Relaxed surfaces of PdF2 (I4/m)

Miller indices refer to the conventional cell with roughly a = 11.1 Å, c = 3.3 Å. A slab's termination, or an adsorbate's site, needn't be the most stable one. Unless it was free, the lattice is the bulk crystal's, which may come from another functional.

A (231) slab (80 F and 40 Pd atoms), relaxed in r2SCAN with the first 48 atoms held:
120
Lattice="13.0519 0 0 -5.1552 14.1367 0 0 0 25.8513" pbc="T T F"
F 10.309 4.731 10.781
F 2.467 6.62 10.796
F 1.205 11.799 10.781
F 6.415 13.689 10.796
Pd 9.561 6.76 11.117
Pd 0.458 13.828 11.117
Pd 9.506 0.092 11.284
Pd 0.403 7.161 11.284
F 4.72 1.664 11.387
F 8.668 8.732 11.387
F 4.909 4.648 11.695
F -4.194 11.716 11.695
F 7.447 0.5 11.878
F -1.656 7.569 11.878
F 7.637 3.484 12.187
F -1.467 10.552 12.187
Pd 2.85 5.056 12.289
Pd 6.799 12.124 12.289
Pd 6.744 5.456 12.457
Pd -2.36 12.525 12.457
F 2.048 0.417 12.792
F 0.786 5.596 12.778
F 5.996 7.486 12.792
F 4.735 12.664 12.778
F 9.852 1.305 13.073
F 8.59 6.484 13.059
F 0.748 8.374 13.073
F -0.513 13.552 13.059
Pd 3.894 1.445 13.395
Pd 7.843 8.513 13.395
Pd 7.788 1.846 13.562
Pd -1.316 8.914 13.562
F 3.002 3.417 13.665
F 6.95 10.486 13.665
F 3.191 6.401 13.973
F 7.139 13.469 13.973
F 5.729 2.254 14.156
F -3.375 9.322 14.156
F 5.918 5.237 14.464
F -3.185 12.305 14.464
Pd 1.132 6.809 14.567
Pd 5.08 13.877 14.567
Pd 1.077 0.141 14.734
Pd 5.025 7.209 14.734
F 8.171 0.281 15.056
F 0.329 2.171 15.07
F -0.932 7.349 15.056
F 4.278 9.239 15.07
F 9.036 0.895 7.687
F -0.068 7.963 7.687
F 2.552 6.929 7.767
F 6.5 13.997 7.767
F 10.228 3.639 7.876
F 1.124 10.708 7.876
Pd 10.867 1.706 7.969
Pd 1.764 8.774 7.969
F -0.457 2.782 8.295
F 3.491 9.851 8.295
Pd 7.209 1.266 8.466
Pd -1.894 8.334 8.466
F 7.392 3.212 8.591
Pd -1.222 4.638 8.564
F -1.711 10.28 8.591
Pd 2.727 11.707 8.564
F -2.273 6.368 8.705
F 1.676 13.436 8.705
F 4.516 4.68 8.844
F 8.464 11.748 8.844
F 5.296 1.672 8.876
F 9.244 8.741 8.876
Pd 2.475 5.313 8.997
Pd 6.424 12.382 8.997
F 0.345 5.613 9.368
F 4.294 12.681 9.368
Pd 8.726 3.853 9.956
Pd -0.378 10.922 9.956
Pd 4.881 3.228 10.139
Pd 8.829 10.296 10.139
F 9.452 1.921 10.155
F 0.348 8.99 10.155
F 2.394 3.938 10.452
F 7.761 5.73 10.456
F 6.343 11.006 10.452
F -1.342 12.798 10.456
F 2.877 1.171 15.396
F 8.244 2.963 15.4
F 6.825 8.239 15.396
F -0.86 10.031 15.4
Pd 5.757 3.674 15.712
F 1.186 4.98 15.696
Pd -3.346 10.742 15.712
F 5.135 12.048 15.696
Pd 1.913 3.048 15.896
Pd 5.861 10.116 15.896
F 10.293 1.288 16.483
F 1.189 8.356 16.483
Pd 8.163 1.588 16.854
Pd -0.941 8.656 16.854
F 6.122 2.221 17.008
F 5.342 5.229 16.976
F -2.981 9.29 17.008
F -3.761 12.297 16.976
F -0.141 0.534 17.147
F 3.807 7.602 17.147
Pd 11.86 2.263 17.287
F 3.246 3.689 17.261
Pd 2.756 9.331 17.287
F 7.194 10.758 17.261
Pd 3.429 5.635 17.385
Pd 7.377 12.704 17.385
F 11.096 4.119 17.557
F 1.992 11.187 17.557
Pd -0.229 5.195 17.882
Pd 3.719 12.263 17.882
F 0.41 3.262 17.976
F 4.359 10.33 17.976
F -1.017 7.041 18.084
F 2.931 14.109 18.084
F 1.602 6.007 18.165
F 5.551 13.075 18.165

A (301) slab (80 F and 40 Pd atoms), relaxed in r2SCAN with the first 36 atoms held:
120
Lattice="11.2024 0 0 0 15.0473 0 0 0 26.4689" pbc="T T F"
F 1.79 0.507 11.045
F 7.391 8.031 11.045
F 3.902 2.998 11.06
F 9.503 10.522 11.06
Pd 7.477 2.118 11.85
Pd 1.875 9.642 11.85
Pd 3.726 6.825 12.126
Pd 9.327 14.349 12.126
F 3.811 0.912 12.931
F 7.3 5.945 12.916
F 9.412 8.436 12.931
F 1.699 13.468 12.916
F 6.078 3.207 13.122
F 0.477 10.73 13.122
Pd 1.66 0.58 13.229
Pd 3.941 3.075 13.24
F 8.88 3.139 13.183
Pd 7.261 8.103 13.229
Pd 9.542 10.599 13.24
F 3.279 10.663 13.183
F 10.725 0.449 13.347
F 7.923 0.516 13.286
F 2.322 8.04 13.286
F 5.124 7.972 13.347
F 1.79 2.743 13.538
F 7.391 10.266 13.538
F 3.902 5.234 13.553
F 9.503 12.758 13.553
Pd 7.477 4.354 14.343
Pd 1.875 11.877 14.343
Pd 9.327 1.537 14.619
Pd 3.726 9.061 14.619
F 1.699 0.657 15.409
F 3.811 3.148 15.424
F 7.3 8.181 15.409
F 9.412 10.672 15.424
F 5.893 3.865 7.564
F 0.291 11.389 7.563
F 7.095 1.547 7.931
F 1.495 9.071 7.93
Pd 7.804 3.692 8.019
Pd 2.201 11.216 8.019
Pd 5.131 2.124 8.078
Pd 10.733 9.648 8.077
F 0.667 5.965 8.209
F 6.268 13.487 8.21
F 3.374 2.983 8.332
F 9.786 3.832 8.274
Pd 9.943 5.858 8.337
F 8.975 10.506 8.332
F 4.184 11.355 8.276
Pd 4.34 13.382 8.338
F 7.915 5.739 8.456
F 3.542 5.972 8.477
F 2.312 13.263 8.456
F 9.142 13.495 8.477
F 4.245 0.37 8.572
F 9.847 7.894 8.572
Pd 1.956 7.245 9.363
Pd 7.557 14.769 9.363
Pd 3.888 4.45 9.659
Pd 9.49 11.973 9.659
F 7.256 3.737 10.476
F 1.654 11.26 10.476
F 6.109 0.898 10.603
F 0.509 8.422 10.603
F 8.875 0.899 10.659
Pd 7.269 5.838 10.749
F 3.274 8.423 10.659
Pd 1.667 13.362 10.749
Pd 3.973 0.748 10.806
F 5.043 5.702 10.825
F 9.351 6.182 10.841
Pd 9.575 8.272 10.806
F 10.644 13.226 10.824
F 3.75 13.706 10.841
F 2.226 5.894 10.966
F 7.827 13.417 10.966
F 8.977 5.285 15.503
F 3.376 12.809 15.503
F 1.851 4.997 15.628
F 6.16 5.477 15.644
F 7.453 12.521 15.628
F 0.559 13.001 15.645
Pd 1.628 2.907 15.663
Pd 3.934 5.341 15.719
Pd 7.229 10.431 15.663
Pd 9.535 12.864 15.719
F 7.928 2.756 15.81
F 2.327 10.28 15.81
F 10.694 2.757 15.866
F 5.093 10.28 15.866
F 3.946 7.442 15.993
F 9.548 14.966 15.993
Pd 7.314 6.729 16.81
Pd 1.713 14.253 16.81
Pd 9.246 3.933 17.106
Pd 3.646 11.457 17.106
F 1.355 3.285 17.896
F 6.958 10.809 17.897
F 7.661 5.207 17.992
F 3.288 5.44 18.013
F 2.06 12.731 17.992
F 8.89 12.964 18.012
F 2.227 0.673 18.137
Pd 1.26 5.32 18.132
F 7.829 8.196 18.137
Pd 6.862 12.844 18.131
F 1.416 7.347 18.195
F 7.019 14.871 18.193
F 10.535 5.214 18.26
F 4.935 12.739 18.259
Pd 0.47 1.531 18.392
Pd 6.071 9.055 18.391
Pd 9.001 15.01 18.45
F 9.708 2.107 18.538
Pd 3.399 7.487 18.45
F 4.107 9.632 18.538
F 5.31 7.314 18.905
F 10.912 14.837 18.906

A (321) slab (80 F and 40 Pd atoms), relaxed in r2SCAN with the first 48 atoms held:
120
Lattice="13.0519 0 0 5.1552 14.1367 0 0 0 26.1514" pbc="T T F"
Pd 1.61 2.536 11.048
Pd 10.713 9.605 11.048
F 13.501 6.811 11.095
F 9.553 13.879 11.095
F 9.797 0.647 11.248
F 5.849 7.716 11.248
Pd 10.768 2.596 11.478
Pd 6.82 9.664 11.478
F 3.674 2.87 11.695
F 12.777 9.939 11.695
F 11.594 4.592 11.78
F 7.645 11.661 11.78
F 3.177 6.038 12.094
F 12.28 13.107 12.094
F 1.993 0.692 12.178
F 11.097 7.76 12.178
Pd 7.951 0.967 12.396
Pd 4.002 8.035 12.396
F 8.921 2.915 12.625
F 4.973 9.983 12.625
Pd 4.057 1.026 12.826
F 14.321 3.819 12.779
Pd 13.161 8.094 12.826
F 10.372 10.888 12.779
Pd 3.328 4.289 13.326
Pd 12.432 11.358 13.326
F 6.116 1.496 13.372
F 15.22 8.564 13.372
F 11.516 2.4 13.526
F 7.567 9.469 13.526
Pd 12.486 4.349 13.756
Pd 8.538 11.417 13.756
F 5.392 4.624 13.973
F 14.496 11.692 13.973
F 13.312 6.345 14.058
F 9.364 13.414 14.058
F 8.843 0.723 14.371
F 4.895 7.791 14.371
F 3.712 2.445 14.456
F 12.815 9.513 14.456
Pd 9.669 2.72 14.673
Pd 5.721 9.788 14.673
F 10.64 4.668 14.903
F 6.692 11.736 14.903
Pd 5.776 2.779 15.103
F 2.987 5.573 15.057
Pd 14.879 9.847 15.103
F 12.091 12.641 15.057
F 11.486 4.455 7.307
F 7.538 11.523 7.306
F 9.63 6.413 7.474
F 5.683 13.481 7.474
F 12.946 2.386 7.917
F 8.999 9.455 7.918
F 10.567 0.451 8.242
F 6.619 7.517 8.242
Pd 13.166 4.273 8.359
Pd 9.218 11.342 8.359
Pd 9.998 4.841 8.54
Pd 6.051 11.909 8.539
F 13.632 6.178 8.557
F 9.684 13.247 8.557
Pd 12.612 0.599 8.935
Pd 8.664 7.667 8.935
F 3.759 6.343 8.969
F 12.861 13.413 8.967
Pd 8.917 1.006 9.173
Pd 4.969 8.074 9.174
F 10.029 3.01 9.455
F 1.669 4.028 9.545
F 6.082 10.078 9.454
F 10.772 11.098 9.546
F 1.731 0.767 9.55
F 10.835 7.835 9.55
F 8.603 5.528 9.717
F 4.656 12.596 9.718
Pd 15.156 6.481 10.057
Pd 11.207 13.55 10.057
F 7.339 1.478 10.36
F 3.391 8.547 10.36
F 12.598 2.014 10.645
Pd 11.228 6.19 10.578
F 8.65 9.082 10.645
Pd 7.28 13.259 10.578
F 7.839 3.302 15.506
F 3.89 10.369 15.506
Pd 5.26 6.193 15.574
Pd 14.364 13.262 15.574
F 13.098 3.837 15.791
F 9.15 10.905 15.791
Pd 14.384 5.903 16.094
Pd 10.436 12.97 16.095
F 7.885 6.856 16.434
F 16.987 13.925 16.433
F 5.716 1.286 16.606
F 5.654 4.549 16.601
F 14.82 8.355 16.606
F 14.758 11.617 16.601
F 10.407 2.306 16.697
F 6.459 9.374 16.697
Pd 11.52 4.31 16.978
Pd 7.572 11.378 16.978
Pd 7.825 4.717 17.216
F 12.73 6.04 17.182
Pd 16.928 11.785 17.216
F 8.783 13.107 17.184
Pd 10.438 0.475 17.612
F 2.856 6.205 17.594
Pd 6.49 7.543 17.612
F 11.96 13.273 17.595
Pd 7.27 1.042 17.792
Pd 3.322 8.11 17.792
F 9.87 4.866 17.909
F 5.921 11.933 17.91
F 7.49 2.929 18.234
F 16.594 9.997 18.234
F 6.858 5.97 18.677
F 15.961 13.039 18.677
F 8.951 0.86 18.845
F 5.003 7.928 18.844

A (231) slab (80 F and 40 Pd atoms), relaxed in r2SCAN with the first 44 atoms held:
120
Lattice="13.0519 0 0 -5.1552 14.1367 0 0 0 25.4016" pbc="T T F"
F 1.97 7.046 10.823
F 5.918 14.114 10.823
Pd 6.287 1.549 10.926
Pd -2.816 8.618 10.926
Pd 10.181 1.95 11.093
Pd 1.077 9.018 11.093
F 4.223 2.09 11.414
F 9.433 3.98 11.429
F 8.171 9.158 11.414
F 0.329 11.048 11.429
F -1.025 2.977 11.695
F 4.185 4.867 11.709
F 2.924 10.046 11.695
F 8.133 11.936 11.709
Pd -1.772 5.007 12.031
Pd 2.176 12.075 12.031
Pd 2.121 5.408 12.198
Pd 6.069 12.476 12.198
F 10.387 6.979 12.301
F 1.283 14.048 12.301
F 6.628 2.894 12.609
F -2.476 9.963 12.609
F 0.062 5.816 12.792
F 4.01 12.884 12.792
F 9.355 1.731 13.101
F 0.251 8.799 13.101
Pd 4.569 3.302 13.203
Pd 8.517 10.371 13.203
Pd 8.462 3.703 13.371
Pd -0.641 10.771 13.371
F 2.505 3.843 13.692
F 7.715 5.733 13.706
F 6.453 10.911 13.692
F -1.389 12.801 13.706
F 10.309 4.731 13.973
F 2.467 6.62 13.987
F 1.205 11.799 13.973
F 6.415 13.689 13.987
Pd 9.561 6.76 14.308
Pd 0.458 13.828 14.308
Pd 9.506 0.092 14.476
Pd 0.403 7.161 14.476
F 4.72 1.664 14.579
F 8.668 8.732 14.579
F 3.718 2.671 7.248
F 7.667 9.739 7.247
F 7.558 0.994 7.409
F -1.545 8.062 7.409
Pd 5.579 1.681 7.523
Pd 9.527 8.749 7.523
F 3.869 0.312 8.126
F 0.931 6.592 8.141
F 7.818 7.38 8.127
F 4.88 13.661 8.141
Pd 2.385 1.553 8.174
F 0.939 2.902 8.191
Pd 6.333 8.622 8.175
F 4.887 9.971 8.191
F 3.359 5.106 8.441
F 7.307 12.174 8.441
Pd 2.912 7.005 8.681
Pd 6.861 14.073 8.681
Pd -0.973 6.742 8.783
Pd 2.976 13.81 8.783
F 1.014 0.316 8.963
F 4.963 7.385 8.963
F 11.535 1.915 9.116
F 2.432 8.984 9.116
F 5.689 2.942 9.322
F -3.415 10.01 9.322
F 10.239 6.988 9.45
F 1.135 14.056 9.45
Pd 0.031 2.924 9.942
Pd 3.681 3.567 9.89
Pd 3.979 9.993 9.942
Pd 7.629 10.635 9.89
F -0.691 5.368 10.17
F 3.257 12.437 10.17
F 8.307 1.421 10.442
F -0.797 8.49 10.442
F 1.657 3.855 10.691
F 5.605 10.923 10.691
F 5.033 4.855 14.711
F -4.071 11.923 14.711
F 7.487 0.221 14.96
F -1.617 7.289 14.96
F 7.381 3.342 15.231
F -1.723 10.41 15.231
Pd 3.01 5.144 15.512
Pd 6.659 5.786 15.459
Pd 6.957 12.212 15.512
Pd -2.444 12.854 15.459
F 9.503 1.722 15.952
F 0.399 8.791 15.952
F 1.001 5.768 16.08
F 4.949 12.836 16.08
F 8.207 6.794 16.286
F -0.897 13.863 16.285
F 1.727 1.326 16.439
F 5.675 8.394 16.438
Pd 7.663 1.968 16.618
Pd -1.441 9.037 16.618
Pd 3.778 1.705 16.721
Pd 7.726 8.773 16.721
F 3.331 3.604 16.961
F 7.279 10.672 16.961
Pd 0.357 0.088 17.227
F 5.751 5.808 17.211
Pd 4.305 7.156 17.227
F -3.352 12.876 17.211
F 11.924 1.33 17.276
F 5.759 2.118 17.261
F 2.82 8.398 17.275
F -3.345 9.186 17.261
Pd 1.111 7.029 17.879
Pd 5.06 14.098 17.879
F 8.235 0.648 17.993
F -0.869 7.716 17.993
F 2.972 6.039 18.154
F 6.92 13.108 18.153

A (120) slab (48 F and 24 Pd atoms, net moment 2.5 μB), relaxed in r2SCAN:
72
Lattice="3.3488 0 0 0 25.0494 0 0 0 30.4346" pbc="T T F"
F 1.674 11.931 7.199
F 1.674 19.704 7.362
F 0 14.638 7.924
Pd 0 18.591 7.95
Pd 0 12.448 8.329
F 1.674 17.284 8.447
F 0 10.388 9.103
Pd 1.674 15.265 9.174
F 1.674 13.101 9.564
F 0 2.004 9.778
Pd 1.674 9.455 9.942
F 0 19.303 9.959
Pd 1.674 0.926 10.419
F 0 15.79 10.483
F 1.674 21.984 10.673
F 0 8.524 10.798
F 0 24.685 10.97
Pd 1.674 19.867 11.232
Pd 0 22.738 11.863
F 1.674 17.849 11.954
F 1.674 1.736 12.389
F 0 20.604 12.432
Pd 0 16.549 12.491
F 1.674 9.912 12.782
F 0 4.48 12.936
Pd 0 8.659 13.02
F 1.674 23.38 13.107
F 1.674 7.279 13.216
F 1.674 15.337 13.21
Pd 0 2.404 13.617
Pd 1.674 5.314 14.082
F 0 0.443 14.501
F 0 17.07 14.625
F 1.674 3.208 14.756
F 0 9.032 15.146
Pd 1.674 24.218 15.087
F 0 5.997 15.289
Pd 1.674 15.861 15.348
F 1.674 11.822 15.679
F 0 23.009 15.81
F 0 14.587 15.934
Pd 1.674 9.716 16.353
Pd 0 12.625 16.818
F 1.674 7.75 17.218
F 1.674 24.742 17.225
F 1.674 16.699 17.327
Pd 0 6.371 17.414
F 0 10.549 17.499
F 1.674 5.118 17.652
Pd 0 23.53 17.944
F 1.674 13.294 18.046
F 0 19.475 18.002
F 1.674 22.23 18.48
Pd 0 17.341 18.572
Pd 1.674 20.212 19.203
F 0 15.394 19.465
F 0 6.506 19.637
F 1.674 18.095 19.762
Pd 1.674 14.104 20.016
F 0 24.289 19.952
Pd 1.674 5.574 20.492
F 0 20.776 20.475
F 0 13.026 20.656
F 1.674 1.928 20.871
F 0 4.642 21.331
Pd 1.674 24.814 21.26
F 1.674 22.795 21.988
Pd 0 2.582 22.106
F 0 0.392 22.51
Pd 0 21.488 22.485
F 1.674 20.375 23.073
F 1.674 3.099 23.236

A (120) slab (64 F and 32 Pd atoms), relaxed in r2SCAN:
96
Lattice="3.3488 0 0 0 25.0494 0 0 0 35.4445" pbc="T T F"
F 1.674 20.004 7.332
F 1.674 11.959 7.627
Pd 0 18.855 7.862
F 0 14.794 8.007
F 1.674 17.513 8.29
Pd 0 12.677 8.673
Pd 1.674 15.563 9.183
F 0 10.744 9.672
F 0 2.347 9.841
F 1.674 13.485 9.835
F 0 19.483 9.904
Pd 1.674 9.526 10.218
Pd 1.674 1.211 10.396
F 0 16.179 10.457
F 1.674 22.197 10.529
F 0 8.26 10.817
F 0 24.92 10.847
Pd 1.674 20.09 11.152
Pd 0 22.962 11.709
F 1.674 18.123 11.998
F 0 20.855 12.335
F 1.674 1.889 12.423
F 1.674 9.877 12.384
Pd 0 16.815 12.502
Pd 0 8.616 13.003
F 1.674 23.574 12.971
F 0 4.602 13.12
F 1.674 15.576 13.183
F 1.674 7.313 13.49
Pd 0 2.48 13.681
Pd 1.674 5.336 14.319
F 0 0.499 14.485
F 0 17.232 14.667
F 1.674 3.215 14.884
F 0 9.262 15.04
Pd 1.674 24.249 15.002
Pd 1.674 15.998 15.338
F 0 5.929 15.587
F 1.674 11.981 15.641
F 0 23.009 15.671
F 0 14.708 15.89
Pd 1.674 9.891 16.293
Pd 0 12.773 16.81
F 1.674 7.914 17.118
F 1.674 24.69 17.158
F 1.674 16.669 17.381
F 0 10.668 17.464
Pd 0 6.611 17.624
Pd 0 23.448 17.821
F 0 19.391 17.981
F 1.674 13.39 18.064
F 1.674 5.369 18.287
F 1.674 22.145 18.326
Pd 0 17.287 18.635
Pd 1.674 20.168 19.151
F 0 15.351 19.554
F 0 7.05 19.773
F 1.674 18.078 19.803
F 0 24.131 19.858
Pd 1.674 14.061 20.107
Pd 1.674 5.811 20.442
F 0 20.797 20.404
F 1.674 1.794 20.56
F 0 12.827 20.778
F 0 4.511 20.96
Pd 1.674 24.724 21.126
Pd 0 2.529 21.763
F 1.674 22.746 21.955
F 0 0.408 22.324
F 1.674 14.483 22.261
Pd 0 21.443 22.441
F 1.674 6.485 22.473
Pd 0 13.244 22.943
F 1.674 3.121 23.021
F 0 9.205 23.11
F 1.674 20.183 23.061
F 1.674 11.936 23.447
Pd 0 7.098 23.735
Pd 1.674 9.97 24.292
F 0 5.139 24.598
F 0 21.799 24.627
F 1.674 7.862 24.916
Pd 1.674 3.799 25.048
F 0 13.88 24.988
Pd 1.674 20.533 25.226
F 0 10.577 25.541
F 0 2.663 25.603
F 1.674 16.574 25.609
F 0 19.315 25.773
Pd 1.674 14.497 26.261
Pd 0 17.382 26.771
F 1.674 12.547 27.155
F 0 15.266 27.438
Pd 0 11.205 27.582
F 1.674 18.1 27.818
F 1.674 10.055 28.113

A (120) slab (64 F and 32 Pd atoms), relaxed in r2SCAN:
96
Lattice="3.3488 0 0 0 25.0494 0 0 0 35.4445" pbc="T T F"
F 1.674 19.916 7.343
F 1.674 11.933 7.566
Pd 0 18.78 7.897
F 0 14.745 8.018
F 1.674 17.45 8.347
Pd 0 12.612 8.634
Pd 1.674 15.486 9.21
F 0 10.657 9.59
F 0 2.285 9.836
F 1.674 13.393 9.815
F 0 19.443 9.926
Pd 1.674 9.449 10.168
Pd 1.674 1.154 10.402
F 0 16.093 10.487
F 1.674 22.152 10.558
F 0 8.195 10.79
F 0 24.869 10.866
Pd 1.674 20.045 11.178
Pd 0 22.915 11.74
F 1.674 18.071 12.004
F 1.674 9.833 12.336
F 1.674 1.851 12.421
F 0 20.806 12.363
Pd 0 16.767 12.519
Pd 0 8.582 12.969
F 1.674 23.531 12.999
F 0 4.567 13.103
F 1.674 15.536 13.212
F 1.674 7.282 13.467
Pd 0 2.449 13.676
Pd 1.674 5.306 14.298
F 0 0.472 14.492
F 0 17.22 14.676
F 1.674 3.189 14.875
F 0 9.253 14.999
Pd 1.674 24.228 15.023
Pd 1.674 15.992 15.358
F 0 5.902 15.564
F 1.674 11.974 15.622
F 0 22.996 15.705
F 0 14.704 15.913
Pd 1.674 9.877 16.254
Pd 0 12.754 16.798
F 1.674 7.898 17.074
F 1.674 24.693 17.173
F 0 10.645 17.431
F 1.674 16.692 17.39
Pd 0 6.601 17.594
Pd 0 23.458 17.85
F 0 19.415 18.014
F 1.674 13.368 18.054
F 1.674 5.366 18.271
F 1.674 22.161 18.37
Pd 0 17.305 18.646
Pd 1.674 20.183 19.191
F 0 15.355 19.532
F 0 7.063 19.739
F 1.674 18.085 19.822
F 0 24.157 19.88
Pd 1.674 14.068 20.086
Pd 1.674 5.831 20.421
F 0 20.806 20.446
F 1.674 1.821 20.569
F 0 12.84 20.769
F 0 4.538 20.953
Pd 1.674 24.753 21.146
Pd 0 2.561 21.768
F 1.674 22.777 21.977
F 1.674 14.523 22.233
F 0 0.443 22.342
F 1.674 6.528 22.445
Pd 0 21.478 22.476
Pd 0 13.292 22.926
F 1.674 3.159 23.023
F 0 9.253 23.081
F 1.674 20.226 23.109
F 1.674 11.988 23.441
Pd 0 7.144 23.705
Pd 1.674 10.014 24.267
F 0 5.19 24.579
F 0 21.864 24.654
F 1.674 7.907 24.886
Pd 1.674 3.855 25.043
F 0 13.967 24.957
Pd 1.674 20.61 25.277
F 0 10.616 25.518
F 0 2.725 25.609
F 1.674 16.667 25.629
F 0 19.403 25.854
Pd 1.674 14.574 26.234
Pd 0 17.448 26.811
F 1.674 12.61 27.098
F 0 15.314 27.427
Pd 0 11.28 27.548
F 1.674 18.127 27.879
F 1.674 10.143 28.101

A (110) slab (32 F and 16 Pd atoms), relaxed in r2SCAN:
48
Lattice="3.3488 0 0 0 15.8427 0 0 0 29.37" pbc="T T F"
F 1.674 5.085 7.336
F 0 13.006 7.336
Pd 0 4.207 8.245
Pd 1.674 12.128 8.245
F 1.674 3.097 9.125
F 0 11.018 9.125
F 0 0.413 9.674
F 1.674 8.334 9.674
F 0 5.541 9.912
F 1.674 13.462 9.912
Pd 1.674 1.511 10.559
Pd 0 9.433 10.559
Pd 1.674 6.519 10.902
Pd 0 14.44 10.902
F 0 2.493 11.56
F 1.674 10.414 11.56
F 0 7.607 11.793
F 1.674 15.528 11.793
F 1.674 4.89 12.295
F 0 12.812 12.295
Pd 0 3.844 13.224
Pd 1.674 11.766 13.224
F 1.674 2.913 14.281
F 0 10.835 14.281
F 0 5.008 15.089
F 1.674 12.929 15.089
Pd 1.674 4.077 16.146
Pd 0 11.998 16.146
F 0 3.031 17.075
F 1.674 10.952 17.075
F 1.674 0.314 17.577
F 0 8.236 17.577
F 1.674 5.429 17.81
F 0 13.35 17.81
Pd 0 1.403 18.467
Pd 1.674 9.324 18.467
Pd 0 6.41 18.811
Pd 1.674 14.331 18.811
F 1.674 2.381 19.458
F 0 10.302 19.458
F 1.674 7.508 19.696
F 0 15.43 19.696
F 0 4.824 20.245
F 1.674 12.746 20.245
Pd 1.674 3.715 21.124
Pd 0 11.636 21.124
F 0 2.837 22.033
F 1.674 10.758 22.033

A (121) slab (64 F and 32 Pd atoms), relaxed in r2SCAN with the first 36 atoms held:
96
Lattice="11.6923 0 0 -1.9182 12.9101 0 0 0 25.0462" pbc="T T F"
Pd 6.957 2.661 10.611
Pd 0.152 9.116 10.611
F 9.018 3.355 10.924
F 2.213 9.81 10.924
Pd 0.838 5.282 11.03
Pd 5.725 11.737 11.03
Pd 3.09 2.768 11.232
Pd 7.977 9.223 11.232
F 6.602 4.695 11.338
F -0.203 11.15 11.338
Pd 8.663 5.389 11.651
Pd 1.858 11.844 11.651
F 10.711 5.846 12.094
F 3.906 12.301 12.094
F 1.266 3.479 12.211
F 6.153 9.934 12.211
F 3.259 0.939 12.338
F 8.146 7.394 12.338
F 6.515 2.251 12.708
F -0.29 8.706 12.708
F 1.703 6.166 12.836
F 6.59 12.621 12.836
F 3.95 3.798 12.952
F 8.837 10.254 12.952
Pd 5.998 4.256 13.396
Pd -0.807 10.711 13.396
F 8.059 4.95 13.708
F 1.254 11.405 13.708
Pd 6.684 0.421 13.814
Pd -0.121 6.876 13.814
Pd 2.131 4.363 14.016
Pd 7.018 10.818 14.016
F 5.643 6.29 14.122
F -1.162 12.745 14.122
Pd 2.817 0.529 14.435
Pd 7.704 6.984 14.435
F 1.549 5.658 7.31
F 6.436 12.113 7.31
F 3.757 2.89 7.437
F 8.644 9.345 7.437
F 5.883 0.648 7.473
F -0.922 7.103 7.473
Pd 7.848 1.105 7.774
Pd 1.043 7.56 7.774
F 9.731 1.73 8.052
F 2.926 8.185 8.052
Pd 1.961 3.784 8.24
Pd 6.848 10.239 8.24
Pd 4.137 1.149 8.386
Pd 9.024 7.604 8.386
F 7.531 3.032 8.46
F 0.726 9.487 8.46
Pd 9.626 3.707 8.877
Pd 2.821 10.162 8.877
F 0.013 4.153 9.227
F 4.9 10.608 9.227
F 2.42 1.796 9.319
F 7.307 8.252 9.319
F 9.168 5.804 9.447
F 2.363 12.259 9.447
F 2.694 4.584 10.07
F 7.581 11.039 10.07
F 7.41 0.678 10.16
F 0.605 7.133 10.16
F 4.927 2.328 10.353
F 9.814 8.783 10.353
F 4.847 0.862 14.693
F 9.734 7.317 14.693
F 2.364 2.511 14.886
F 7.251 8.966 14.886
F 0.275 5.06 14.976
F 5.162 11.515 14.976
F 5.493 3.841 15.599
F -1.313 10.296 15.599
F 7.354 1.393 15.727
F 0.549 7.848 15.727
F 2.956 5.491 15.819
F 7.843 11.946 15.819
Pd 5.035 5.938 16.169
Pd -1.77 12.393 16.169
F 2.243 0.157 16.586
F 7.13 6.612 16.586
Pd 5.637 2.04 16.66
Pd -1.168 8.495 16.66
Pd 1.008 5.861 16.806
Pd 5.895 12.316 16.806
F 0.043 1.459 16.994
F 4.93 7.915 16.994
Pd 1.926 2.085 17.272
Pd 6.813 8.54 17.272
F 6.017 0.299 17.609
F 3.891 2.541 17.573
F -0.788 6.754 17.609
F 8.778 8.996 17.573
F 1.42 3.986 17.737
F 6.307 10.442 17.737
